Relaxed point defects in CuLi3Si2Sr2O8 (P21212)

Each is one defect in a periodic cell, named by the atoms that it adds and removes. Nearby atoms may have rearranged, and its site needn't be the most stable one. Unless it was free, the lattice is the bulk crystal's, which may come from another functional.

Cu in place of one O atom (Cu9Li24O63Si16Sr16, charge -1), loosely relaxed in r2SCAN:
128
Lattice="-10.4315 0 0 -5.2158 10.3979 0 0 0 -13.4114" pbc="T T T"
Cu -13.057 7.794 -13.399
Cu -10.417 10.304 -13.262
Cu -7.749 7.777 -13.162
Cu -5.25 10.332 -13.214
O -8.532 6.071 -12.655
O -3.491 0.887 -12.63
O -3.477 6.114 -12.566
O -6.853 9.415 -12.558
O -8.842 0.755 -12.547
O -12.059 9.381 -12.512
O -12.039 4.186 -12.421
O -6.356 4.395 -12.029
Sr -10.373 7.652 -11.739
Sr -10.336 2.565 -11.616
Si -13.006 5.182 -11.56
Sr -5.175 7.714 -11.615
Si -13.046 10.322 -11.573
Si -7.807 10.379 -11.608
Sr -5.033 2.467 -11.543
Si -7.694 5.223 -11.523
O -6.886 0.924 -10.678
O -1.66 0.939 -10.665
O -8.72 4.28 -10.654
O -8.775 9.444 -10.674
O -3.526 4.248 -10.607
O -12.064 6.146 -10.628
O -13.953 9.383 -10.586
O -6.954 6.278 -10.497
Li -5.301 5.085 -10.139
Li -7.752 2.617 -10.05
Li -2.522 2.62 -9.97
Li -10.418 5.174 -9.983
Li -12.993 7.79 -9.984
Li -10.459 10.306 -10.011
Li -5.198 10.363 -10.004
Li -7.845 7.845 -9.944
O -9.468 1.647 -9.29
O -4.257 1.634 -9.253
O -11.359 3.55 -9.293
O -9.51 6.844 -9.283
O -4.276 6.848 -9.293
O -11.39 8.755 -9.29
O -6.158 8.781 -9.282
O -6.174 3.519 -9.24
Sr -7.826 0.005 -8.318
Sr -2.608 0.001 -8.329
Si -10.418 2.598 -8.343
Si -5.213 2.585 -8.306
Sr -7.82 5.218 -8.328
Sr -2.637 5.212 -8.343
Si -10.45 7.802 -8.346
Si -5.219 7.805 -8.349
O -6.162 1.633 -7.358
O -0.952 1.655 -7.401
O -4.268 3.542 -7.366
O -9.481 3.552 -7.392
O -11.409 6.875 -7.385
O -6.176 6.875 -7.385
O -14.701 8.759 -7.393
O -9.499 8.755 -7.398
Li -0.011 0.013 -6.694
Li -7.837 2.615 -6.706
Li -2.623 2.616 -6.695
Li -10.451 5.215 -6.723
Li -5.225 5.215 -6.708
Li -13.051 7.821 -6.692
Li -7.845 7.799 -6.703
Li -10.437 10.394 -6.68
O -3.57 6.189 -6.063
O -8.777 0.973 -6.016
O -3.569 0.965 -6.016
O -12.106 4.285 -6.036
O -6.899 4.273 -6.007
O -8.807 6.165 -6.032
O -6.918 9.435 -6.024
O -12.108 9.48 -5.924
Sr -10.442 2.615 -5.083
Sr -5.276 2.599 -5.071
Si -7.855 5.23 -5.074
Si -2.637 5.236 -5.101
Sr -10.472 7.799 -5.055
Sr -5.22 7.837 -5.083
Si -7.853 10.395 -5.069
Si -7.866 0.049 -5.005
O -3.639 4.3 -4.198
O -6.899 6.204 -4.154
O -1.661 0.913 -4.137
O -8.795 4.306 -4.099
O -12.144 6.192 -4.129
O -14.068 9.518 -4.083
O -8.827 9.462 -4.128
O -6.943 1.005 -4.04
Li -2.692 2.56 -3.568
Li -5.247 5.219 -3.492
Li -7.86 7.875 -3.474
Li -5.305 0.015 -3.377
Li -10.455 5.192 -3.354
Li -0.057 0.036 -3.329
Li -7.883 2.723 -3.272
Li -13.093 7.963 -3.335
O -11.615 3.504 -2.991
O -4.235 1.662 -2.846
O -9.62 1.759 -2.768
O -6.086 3.57 -2.765
O -9.528 6.928 -2.795
O -4.317 6.9 -2.834
O -6.24 8.741 -2.666
O -11.438 8.796 -2.618
Si -5.114 2.614 -1.852
Si -10.713 2.679 -1.902
Sr -2.705 5.274 -1.902
Sr -7.761 5.451 -1.813
Si -10.461 7.796 -1.766
Si -5.184 7.834 -1.805
Sr -7.932 10.368 -1.729
Sr -7.877 0.273 -1.57
O -1.092 1.585 -0.958
O -4.154 3.574 -0.909
O -14.604 8.787 -0.939
O -5.875 1.599 -0.809
O -11.356 6.769 -0.82
O -6.007 6.863 -0.761
O -9.484 8.656 -0.764
Cu -9.089 3.376 -0.648
Cu -10.726 4.867 -0.48
Cu -2.53 2.681 -0.115
Cu -5.185 5.137 -0.14
Cu -7.066 3.051 -0.024

Cu in place of one O atom (Cu9Li24O63Si16Sr16, charge -3), loosely relaxed in r2SCAN:
128
Lattice="-10.4315 0 0 -5.2158 10.3979 0 0 0 -13.4114" pbc="T T T"
Cu -2.541 2.49 -13.388
Cu -0.102 0.009 -13.206
Cu -13.139 7.796 -13.243
Cu -10.468 10.366 -13.208
O -3.615 0.936 -12.575
O -12.113 9.426 -12.569
O -6.94 9.471 -12.617
O -8.889 0.789 -12.54
O -12.27 4.133 -12.538
O -3.568 6.14 -12.548
O -6.207 4.88 -11.888
O -8.169 6.812 -11.908
Sr -10.325 2.722 -11.705
Sr -5.419 7.622 -11.682
Sr -10.397 7.736 -11.673
Si -2.635 0.006 -11.622
Sr -5.24 2.667 -11.616
Si -2.656 5.166 -11.586
Si -13.095 10.34 -11.594
Si -7.572 5.462 -11.216
O -6.926 0.923 -10.681
O -1.683 0.97 -10.698
O -12.085 6.1 -10.675
O -3.568 4.259 -10.563
O -8.639 4.383 -10.576
O -13.986 9.371 -10.623
O -8.8 9.49 -10.649
Li -2.578 2.614 -10.051
Li -13.078 7.752 -10.055
Li -7.939 7.756 -10.054
Li -5.221 10.378 -10.105
Li -7.814 2.635 -10.042
Li -5.261 5.137 -10.008
Li -10.386 5.218 -10.037
O -6.81 6.238 -9.957
Li -10.469 10.388 -10.047
O -4.279 1.628 -9.3
O -9.472 1.663 -9.325
O -11.351 3.564 -9.315
O -9.557 6.822 -9.253
O -11.41 8.745 -9.291
O -6.132 8.808 -9.268
O -6.211 3.473 -9.244
O -4.22 6.861 -9.242
Si -10.435 2.586 -8.37
Sr -2.614 5.19 -8.359
Sr -13.074 10.374 -8.365
Sr -7.837 10.372 -8.388
Si -5.227 2.557 -8.335
Si -10.478 7.793 -8.335
Si -5.223 7.799 -8.342
Sr -7.858 5.166 -8.206
O -0.979 1.631 -7.452
O -6.159 1.598 -7.375
O -9.512 3.498 -7.364
O -4.273 3.521 -7.397
O -11.429 6.861 -7.367
O -14.699 8.75 -7.372
O -9.511 8.739 -7.395
O -6.143 6.88 -7.322
Li -7.837 2.544 -6.7
Li -2.607 2.579 -6.728
Li -10.468 5.185 -6.705
Li -5.207 5.212 -6.726
Li -13.075 7.792 -6.717
Li -7.827 7.793 -6.723
Li -10.449 10.372 -6.717
Li -5.247 10.374 -6.748
O -3.564 0.928 -6.072
O -6.902 9.416 -6.06
O -8.801 0.912 -6.043
O -12.099 4.247 -6.035
O -6.881 4.234 -6.023
O -8.802 6.137 -6.012
O -3.562 6.135 -6.019
O -12.11 9.439 -6.028
Sr -10.438 2.572 -5.082
Sr -5.215 2.579 -5.111
Si -7.831 5.189 -5.085
Si -2.609 5.191 -5.066
Sr -10.476 7.802 -5.082
Sr -5.209 7.797 -5.088
Si -13.062 10.383 -5.072
Si -7.846 10.373 -5.114
O -1.658 0.902 -4.193
O -6.903 0.961 -4.155
O -6.869 6.157 -4.174
O -8.8 9.438 -4.165
O -8.772 4.245 -4.138
O -3.565 4.238 -4.145
O -12.1 6.141 -4.118
O -13.997 9.419 -4.125
Li -2.568 2.564 -3.493
Li -7.861 7.829 -3.466
Li -5.284 0.054 -3.384
Li -5.148 5.165 -3.438
Li -5.271 10.366 -3.449
Li -7.861 2.571 -3.326
Li -10.456 5.161 -3.34
Li -13.044 7.782 -3.343
O -9.572 1.555 -2.911
O -4.156 1.661 -2.918
O -11.428 3.475 -2.899
O -6.089 3.494 -2.887
O -9.553 6.918 -2.859
O -4.276 6.811 -2.753
O -6.187 8.699 -2.78
O -11.405 8.841 -2.816
Sr -7.777 5.256 -1.964
Si -5.147 2.533 -1.949
Si -10.428 2.578 -1.885
Si -10.494 7.849 -1.885
Si -5.228 7.768 -1.821
Sr -7.863 10.364 -1.78
Sr -7.948 0.034 -1.693
Sr -2.565 5.108 -1.687
O -5.972 1.387 -1.117
O -1.025 1.571 -1.004
O -11.565 6.997 -0.985
O -4.262 3.468 -0.926
O -6.177 6.822 -0.859
O -14.741 8.721 -0.872
O -9.521 8.726 -0.888
Cu -9.181 3.752 -0.46
Cu -7.334 2.611 -0.271
Cu -7.961 7.673 -0.268
Cu -5.354 4.971 -0.241
Cu -10.427 5.529 -0.188

Cu in place of one O atom (Cu9Li24O63Si16Sr16, charge -2, atomic moments summing to 0.6 μB), loosely relaxed in r2SCAN:
128
Lattice="-10.4315 0 0 -5.2158 10.3979 0 0 0 -13.4114" pbc="T T T"
Cu -13.09 7.783 -13.406
Cu -10.461 10.364 -13.157
Cu -5.322 10.393 -13.233
O -3.574 0.927 -12.583
O -3.537 6.099 -12.599
O -8.898 0.777 -12.542
O -12.167 4.148 -12.471
O -8.526 6.262 -12.457
O -12.098 9.428 -12.544
O -6.906 9.441 -12.545
O -6.253 4.736 -11.908
Sr -5.296 7.644 -11.686
Sr -10.392 7.698 -11.719
Si -2.635 -0.001 -11.597
Sr -10.36 2.622 -11.616
Si -2.643 5.173 -11.582
Si -13.101 10.338 -11.585
Sr -5.201 2.587 -11.519
Si -7.683 5.354 -11.4
O -6.953 0.926 -10.656
O -1.701 0.964 -10.66
O -12.1 6.134 -10.674
O -8.812 9.465 -10.654
O -8.681 4.307 -10.605
O -3.574 4.269 -10.58
O -14.001 9.36 -10.629
O -7.013 6.372 -10.282
Li -5.343 5.16 -10.104
Li -5.237 10.36 -10.056
Li -7.82 2.631 -10.018
Li -2.58 2.632 -10.013
Li -10.42 5.2 -10.021
Li -13.062 7.776 -10.027
Li -10.493 10.344 -10.024
Li -7.914 7.903 -9.872
O -9.499 1.65 -9.298
O -4.299 1.643 -9.289
O -11.377 3.563 -9.293
O -9.578 6.834 -9.279
O -4.295 6.862 -9.299
O -11.431 8.755 -9.284
O -6.208 3.529 -9.229
O -6.174 8.822 -9.243
Sr -2.645 5.218 -8.358
Sr -2.634 0.028 -8.341
Si -10.442 2.602 -8.347
Si -5.235 2.587 -8.32
Sr -7.858 5.225 -8.288
Si -10.491 7.801 -8.34
Si -5.237 7.814 -8.348
Sr -13.076 10.391 -8.343
O -6.175 1.625 -7.375
O -0.974 1.657 -7.408
O -9.494 3.537 -7.387
O -4.268 3.533 -7.387
O -11.432 6.871 -7.366
O -6.172 6.872 -7.371
O -14.7 8.745 -7.386
O -9.509 8.745 -7.412
Li -7.838 2.596 -6.711
Li -2.606 2.612 -6.698
Li -10.464 5.208 -6.715
Li -5.229 5.215 -6.723
Li -13.063 7.815 -6.695
Li -7.844 7.806 -6.707
Li -10.456 10.379 -6.709
Li -5.247 10.391 -6.721
O -3.573 0.933 -6.063
O -6.91 9.421 -6.053
O -8.789 0.935 -6.038
O -12.095 4.275 -6.037
O -6.892 4.266 -6.03
O -8.806 6.157 -6.012
O -3.568 6.167 -6.041
O -12.103 9.456 -5.991
Sr -10.423 2.595 -5.089
Sr -5.238 2.591 -5.128
Si -13.047 5.223 -5.087
Si -7.839 5.21 -5.076
Sr -10.467 7.81 -5.055
Sr -5.222 7.809 -5.086
Si -7.85 10.383 -5.102
Si -7.852 0.009 -5.05
O -1.649 0.913 -4.196
O -3.579 4.276 -4.17
O -6.916 0.969 -4.109
O -8.773 4.272 -4.114
O -12.113 6.172 -4.121
O -6.883 6.175 -4.15
O -14.018 9.443 -4.121
O -8.797 9.44 -4.146
Li -2.571 2.6 -3.552
Li -5.186 5.188 -3.465
Li -10.432 5.173 -3.354
Li -7.853 7.837 -3.449
Li -13.068 7.861 -3.362
Li -5.276 10.374 -3.436
Li -5.322 0.051 -3.332
Li -7.864 2.625 -3.296
O -4.133 1.675 -3.025
O -9.602 1.589 -2.908
O -11.452 3.507 -2.902
O -6.069 3.518 -2.882
O -4.284 6.843 -2.781
O -9.53 6.906 -2.789
O -6.198 8.719 -2.732
O -11.425 8.785 -2.678
Si -5.071 2.546 -2.017
Si -10.494 2.585 -1.901
Sr -2.683 0.004 -1.799
Sr -13.029 5.204 -1.8
Sr -7.781 5.318 -1.846
Si -10.451 7.818 -1.786
Si -5.21 7.785 -1.808
Sr -7.941 0.13 -1.651
O -5.819 1.365 -1.155
O -1.043 1.576 -0.993
O -4.137 3.486 -1.041
O -14.688 8.732 -0.872
O -6.103 6.824 -0.819
O -11.379 6.871 -0.801
O -9.467 8.715 -0.821
Cu -9.053 3.468 -0.484
Cu -7.055 2.677 -0.319
Cu -10.568 5.083 -0.221
Cu -5.274 4.81 -0.143
Cu -7.79 7.8 -0.103
Cu -2.538 2.565 -0.007

Cu in place of one Sr atom (Cu9Li24O64Si16Sr15, charge -1), loosely relaxed in r2SCAN:
128
Lattice="-10.4315 0 0 -5.2158 10.3979 0 0 0 -13.4114" pbc="T T T"
Cu -5.131 5.217 -13.375
Cu -2.276 2.538 -12.988
Cu -10.376 4.9 -13.003
Cu -10.543 0.681 -12.92
O -8.653 0.941 -12.682
O -12.201 4.37 -12.745
O -6.822 4.352 -12.705
O -8.818 6.082 -12.616
O -12.037 9.454 -12.577
O -6.788 9.63 -12.611
O -3.483 1.035 -12.54
O -3.61 6.224 -12.532
Cu -9.009 2.864 -12.374
Sr -5.318 2.589 -11.847
Sr -5.228 7.899 -11.773
Si -7.76 5.218 -11.695
Sr -10.456 7.751 -11.741
Si -2.6 0.014 -11.604
Si -2.661 5.228 -11.646
Si -12.997 10.391 -11.643
Cu -10.999 2.392 -11.169
O -8.646 4.15 -10.79
O -8.78 9.388 -10.777
O -6.87 0.949 -10.681
O -3.573 4.234 -10.721
O -12.102 6.111 -10.694
O -6.888 6.187 -10.72
O -13.975 9.459 -10.72
O -1.728 0.889 -10.51
Li -10.413 5.047 -10.186
Li -5.207 5.21 -10.077
Li -13.054 7.781 -10.073
Li -10.425 10.382 -10.077
Li -10.383 0.031 -10.032
Li -7.882 2.518 -10.018
Li -2.752 2.581 -10.037
Li -7.827 7.788 -10.04
O -11.356 3.483 -9.355
O -11.369 8.707 -9.357
O -4.298 1.605 -9.326
O -6.163 3.554 -9.326
O -9.491 6.784 -9.347
O -4.251 6.84 -9.33
O -6.158 8.738 -9.33
O -9.444 1.577 -9.195
Si -5.226 2.584 -8.39
Sr -13.013 5.187 -8.379
Sr -7.81 5.187 -8.371
Si -10.425 7.757 -8.403
Si -5.207 7.786 -8.387
Si -10.421 2.569 -8.342
Sr -12.998 10.35 -8.35
Sr -7.825 10.373 -8.327
O -9.469 8.707 -7.453
O -6.171 1.652 -7.414
O -0.969 1.666 -7.38
O -4.245 3.521 -7.447
O -9.493 3.567 -7.42
O -11.379 6.841 -7.424
O -6.159 6.835 -7.435
O -14.69 8.73 -7.424
Li -7.817 2.581 -6.726
Li -2.61 2.597 -6.7
Li -10.421 5.214 -6.718
Li -5.196 5.186 -6.742
Li -13.03 7.776 -6.705
Li -7.808 7.776 -6.717
Li -15.623 10.391 -6.728
Li -10.424 10.392 -6.727
O -8.756 0.931 -6.004
O -3.564 0.916 -6.011
O -6.86 4.25 -6.026
O -12.08 4.265 -6.025
O -8.757 6.148 -6.005
O -3.551 6.141 -6.035
O -12.072 9.443 -6.014
O -6.867 9.428 -6.019
Sr -10.417 2.608 -5.099
Sr -5.2 2.594 -5.075
Si -13.027 5.211 -5.066
Si -7.801 5.195 -5.059
Sr -10.414 7.811 -5.062
Sr -5.195 7.786 -5.065
Si -7.809 10.38 -5.06
Si -13.019 10.386 -5.046
O -6.845 0.94 -4.113
O -1.633 0.943 -4.142
O -8.75 4.242 -4.122
O -3.547 4.257 -4.126
O -6.851 6.14 -4.108
O -12.083 6.177 -4.126
O -13.964 9.43 -4.104
O -8.739 9.43 -4.092
Li -10.398 0.007 -3.418
Li -5.208 0.019 -3.369
Li -7.801 2.591 -3.441
Li -2.575 2.603 -3.419
Li -10.387 5.207 -3.419
Li -5.195 5.177 -3.376
Li -7.795 7.765 -3.365
Li -13.027 7.828 -3.337
O -9.461 1.663 -2.82
O -4.206 1.678 -2.785
O -11.343 3.587 -2.847
O -6.16 3.496 -2.748
O -9.469 6.828 -2.688
O -4.283 6.821 -2.725
O -11.327 8.77 -2.714
O -6.118 8.769 -2.748
Si -10.42 2.62 -1.898
Sr -2.572 0.011 -1.761
Si -5.159 2.593 -1.805
Si -10.427 7.784 -1.77
Si -5.184 7.822 -1.793
Sr -7.785 5.092 -1.682
Sr -12.986 5.162 -1.734
Sr -7.85 0.125 -1.635
O -1.013 1.668 -1.057
O -9.475 3.528 -0.931
O -4.241 3.581 -0.879
O -6.025 1.612 -0.818
O -11.382 6.88 -0.793
O -6.173 6.919 -0.813
O -14.66 8.732 -0.825
O -9.465 8.706 -0.759
Cu -13.025 7.817 -0.287
Cu -7.811 7.794 -0.287
Cu -10.377 10.377 -0.231

Cu in place of one Sr atom (Cu9Li24O64Si16Sr15, charge -2, atomic moments summing to 0.8 μB), loosely relaxed in r2SCAN:
128
Lattice="-10.4315 0 0 -5.2158 10.3979 0 0 0 -13.4114" pbc="T T T"
Cu -5.161 5.229 -13.394
Cu -10.573 0.661 -12.874
Cu -2.024 2.494 -12.94
Cu -10.373 4.813 -12.939
O -8.575 0.81 -12.786
O -12.265 4.436 -12.813
Cu -9.197 2.7 -12.656
O -6.851 4.315 -12.637
O -8.82 6.037 -12.614
O -6.82 9.611 -12.604
O -3.468 1.057 -12.535
O -3.653 6.261 -12.484
O -11.963 9.377 -12.5
Sr -5.296 2.601 -11.85
Sr -5.221 7.94 -11.763
Si -2.677 5.242 -11.656
Sr -10.413 7.697 -11.697
Si -12.964 10.359 -11.656
Si -2.609 0.029 -11.59
Si -7.769 5.214 -11.633
Cu -10.875 2.329 -11.108
O -6.84 6.258 -10.773
O -8.796 9.399 -10.772
O -6.878 0.965 -10.701
O -3.57 4.231 -10.73
O -12.095 6.095 -10.691
O -13.954 9.463 -10.702
O -8.613 4.299 -10.582
O -1.751 0.87 -10.462
Li -10.431 4.929 -10.217
Li -7.98 2.545 -10.129
Li -2.724 2.579 -10.071
Li -5.203 5.234 -10.106
Li -13.043 7.785 -10.079
Li -10.429 10.388 -10.099
Li -10.384 0.038 -10.033
Li -7.806 7.807 -10.039
O -4.294 1.609 -9.32
O -11.388 3.477 -9.287
O -6.128 3.589 -9.318
O -9.437 6.867 -9.307
O -4.239 6.853 -9.312
O -11.372 8.722 -9.328
O -6.152 8.753 -9.306
O -9.462 1.584 -9.17
Si -5.213 2.601 -8.393
Sr -13.016 5.185 -8.387
Sr -7.812 5.191 -8.383
Si -10.416 7.787 -8.373
Si -5.199 7.797 -8.373
Sr -12.996 10.379 -8.362
Si -10.431 2.57 -8.304
Sr -7.835 10.384 -8.32
O -6.165 1.671 -7.413
O -4.236 3.521 -7.426
O -9.494 3.563 -7.386
O -11.368 6.841 -7.418
O -6.149 6.847 -7.42
O -14.683 8.743 -7.41
O -9.494 8.748 -7.4
O -0.966 1.651 -7.342
Li -5.196 5.192 -6.752
Li -5.214 0.005 -6.717
Li -7.815 2.592 -6.736
Li -2.611 2.604 -6.699
Li -10.419 5.22 -6.718
Li -13.027 7.785 -6.715
Li -7.812 7.78 -6.722
Li -15.621 10.387 -6.725
O -8.752 0.933 -6.012
O -3.563 0.921 -6.001
O -12.084 4.273 -6.029
O -6.859 4.262 -6.021
O -8.752 6.163 -6.005
O -3.549 6.152 -6.04
O -12.075 9.438 -6.019
O -6.877 9.423 -6.012
Sr -10.418 2.607 -5.119
Sr -5.207 2.599 -5.079
Si -13.032 5.216 -5.072
Si -7.804 5.205 -5.057
Sr -10.417 7.812 -5.056
Sr -5.197 7.784 -5.065
Si -13.02 10.384 -5.055
Si -7.813 10.38 -5.051
O -6.839 0.932 -4.123
O -1.633 0.94 -4.143
O -8.761 4.252 -4.135
O -3.562 4.264 -4.141
O -6.853 6.144 -4.101
O -12.091 6.18 -4.127
O -13.964 9.427 -4.11
O -8.75 9.435 -4.084
Li -7.812 2.606 -3.455
Li -10.423 0.007 -3.413
Li -5.208 0.024 -3.364
Li -2.584 2.588 -3.443
Li -10.379 5.202 -3.406
Li -5.205 5.171 -3.374
Li -7.797 7.771 -3.357
Li -13.027 7.817 -3.329
O -9.454 1.658 -2.895
O -11.374 3.575 -2.921
O -4.206 1.694 -2.786
O -6.189 3.484 -2.767
O -9.467 6.834 -2.692
O -4.295 6.816 -2.735
O -11.322 8.767 -2.713
O -6.124 8.765 -2.737
Si -10.431 2.613 -1.991
Si -5.178 2.599 -1.815
Si -10.429 7.777 -1.762
Si -5.182 7.817 -1.788
Sr -2.595 0.019 -1.731
Sr -7.857 0.113 -1.672
Sr -12.995 5.139 -1.733
Sr -7.77 5.11 -1.652
O -0.99 1.64 -1.15
O -9.487 3.571 -1.078
O -4.307 3.62 -0.889
O -6.024 1.593 -0.84
O -11.388 6.865 -0.806
O -6.168 6.922 -0.797
O -14.64 8.717 -0.838
O -9.468 8.695 -0.752
Cu -13.013 7.806 -0.266
Cu -7.812 7.794 -0.246
Cu -10.401 10.363 -0.188

Cu in place of one Si atom (Cu9Li24O64Si15Sr16, charge -3), loosely relaxed in r2SCAN:
128
Lattice="-10.4315 0 0 -5.2158 10.3979 0 0 0 -13.4114" pbc="T T T"
Cu -5.166 5.248 -13.274
Cu -13.02 7.78 -13.288
Cu -10.457 10.306 -13.257
Cu -7.806 7.79 -13.221
O -8.709 0.867 -12.599
O -3.523 6.16 -12.567
O -3.665 0.825 -12.506
O -12.087 4.255 -12.486
O -6.715 4.341 -12.46
O -8.671 6.192 -12.521
O -12.074 9.375 -12.532
O -6.936 9.365 -12.481
Sr -10.4 2.552 -11.857
Sr -5.184 2.582 -11.703
Sr -10.39 7.718 -11.666
Sr -5.219 7.822 -11.659
Si -13.031 5.199 -11.583
Si -7.764 5.222 -11.564
Si -13.024 10.367 -11.604
Si -7.865 10.354 -11.564
O -6.854 0.92 -10.668
O -1.692 0.931 -10.66
O -8.732 4.255 -10.663
O -3.581 4.276 -10.649
O -12.105 6.164 -10.633
O -6.863 6.173 -10.56
O -13.976 9.436 -10.647
O -8.784 9.418 -10.565
Li -7.84 2.596 -10.052
Li -2.561 2.606 -10.056
Li -10.442 0.041 -10.03
Li -10.427 5.125 -10.044
Li -5.232 5.19 -10.016
Li -13.031 7.801 -10.006
Li -7.816 7.799 -9.992
Li -10.422 10.382 -10.024
O -9.474 1.642 -9.295
O -4.262 1.651 -9.312
O -11.388 3.549 -9.288
O -6.173 3.536 -9.307
O -9.495 6.823 -9.304
O -4.264 6.864 -9.303
O -11.385 8.738 -9.301
O -6.153 8.774 -9.303
Si -10.43 2.595 -8.356
Si -5.215 2.595 -8.366
Si -10.432 7.785 -8.362
Si -5.216 7.813 -8.359
Sr -7.823 0.001 -8.346
Sr -2.606 0.009 -8.341
Sr -7.829 5.19 -8.346
Sr -2.612 5.199 -8.348
O -6.159 1.645 -7.41
O -0.949 1.642 -7.409
O -9.476 3.546 -7.412
O -4.273 3.543 -7.412
O -11.378 6.847 -7.403
O -6.179 6.87 -7.415
O -9.474 8.732 -7.414
O -14.704 8.76 -7.402
Li -10.427 0.044 -6.687
Li -7.862 2.601 -6.688
Li -2.573 2.609 -6.683
Li -10.447 5.151 -6.696
Li -5.214 5.201 -6.701
Li -13.038 7.797 -6.699
Li -7.825 7.796 -6.695
Li -10.432 10.396 -6.701
O -12.131 4.28 -6.06
O -3.587 6.17 -6.114
O -12.072 9.442 -6.061
O -8.741 0.936 -6.04
O -3.562 0.944 -6.012
O -6.874 4.264 -6.028
O -8.776 6.145 -6.021
O -6.888 9.446 -6.016
Sr -5.234 2.602 -5.063
Si -7.812 5.215 -5.061
Si -2.653 5.231 -5.115
Sr -10.446 7.786 -5.076
Sr -5.203 7.823 -5.071
Si -13.016 10.387 -5.081
Si -7.842 10.382 -5.05
Sr -10.421 2.585 -4.876
O -6.794 0.895 -4.154
O -3.699 4.342 -4.212
O -6.854 6.186 -4.151
O -12.186 6.269 -4.213
O -13.945 9.394 -4.166
O -1.695 0.911 -4.088
O -8.728 4.276 -4.096
O -8.808 9.42 -4.138
Li -2.602 2.582 -3.408
Li -10.427 5.168 -3.394
Li -5.263 5.234 -3.404
Li -13.048 7.826 -3.42
Li -7.83 7.801 -3.383
Li -10.42 10.371 -3.38
Li -10.442 0.083 -3.313
Li -7.891 2.609 -3.324
O -11.64 3.771 -3.154
O -9.353 1.542 -2.874
O -9.483 6.856 -2.776
O -4.27 6.883 -2.757
O -4.29 1.635 -2.745
O -6.128 3.576 -2.703
O -11.4 8.719 -2.715
O -6.183 8.741 -2.742
Sr -2.61 5.204 -1.873
Sr -7.867 0.043 -1.792
Si -5.191 2.602 -1.786
Cu -10.612 2.942 -1.765
Si -10.417 7.781 -1.804
Si -5.238 7.792 -1.805
Sr -2.584 0.036 -1.657
Sr -7.872 5.162 -1.657
O -6.164 6.823 -0.869
O -9.471 8.725 -0.861
O -6.124 1.661 -0.8
O -4.213 3.517 -0.817
O -11.337 6.81 -0.825
O -14.719 8.716 -0.813
O -1.054 1.485 -0.416
Cu -2.497 2.682 -0.358
Cu -10.516 5.077 -0.359
Cu -7.772 2.543 -0.282
O -9.27 3.643 -0.347
Cu -15.611 10.372 -0.302
